Relaxed crystal structures

Lu2GeI2 (R-3m), relaxed in vdW-DF3-opt2:
{"group": "R-3m", "cell": {"a": 4.116, "c": 30.972}, "sites": [["Lu", "6c", 0, 0, 0.3816], ["Ge", "3a", 0, 0, 0], ["I", "6c", 0, 0, 0.2213]]}

La2OsI2 (R-3m), relaxed in vdW-DF3-opt2:
{"group": "R-3m", "cell": {"a": 4.3, "c": 32.009}, "sites": [["La", "6c", 0, 0, 0.3813], ["Os", "3a", 0, 0, 0], ["I", "6c", 0, 0, 0.2181]]}

Lu2OsI2 (R-3m), relaxed in vdW-DF3-opt2:
{"group": "R-3m", "cell": {"a": 4.012, "c": 31.378}, "sites": [["Lu", "6c", 0, 0, 0.3809], ["Os", "3a", 0, 0, 0], ["I", "6c", 0, 0, 0.2206]]}

Lu2OsCl2 (R-3m), no spin, relaxed in vdW-DF3-opt2:
{"group": "R-3m", "cell": {"a": 3.464, "c": 31.616}, "sites": [["Lu", "6c", 0, 0, 0.3956], ["Os", "3a", 0, 0, 0], ["Cl", "6c", 0, 0, 0.2141]]}

Bi2HgI2 (R-3m), relaxed in vdW-DF3-opt2:
{"group": "R-3m", "cell": {"a": 4.428, "c": 31.648}, "sites": [["Bi", "6c", 0, 0, 0.193], ["Hg", "3a", 0, 0, 0], ["I", "6c", 0, 0, 0.3893]]}

Bi2SnI2 (R-3m), relaxed in vdW-DF3-opt2:
{"group": "R-3m", "cell": {"a": 4.464, "c": 33.79}, "sites": [["Bi", "6c", 0, 0, 0.1911], ["Sn", "3a", 0, 0, 0], ["I", "6c", 0, 0, 0.3894]]}

Bi2GeI2 (R-3m), relaxed in optB86b-vdW:
{"group": "R-3m", "cell": {"a": 4.315, "c": 34.238}, "sites": [["Bi", "6c", 0, 0, 0.1918], ["Ge", "3a", 0, 0, 0], ["I", "6c", 0, 0, 0.3839]]}
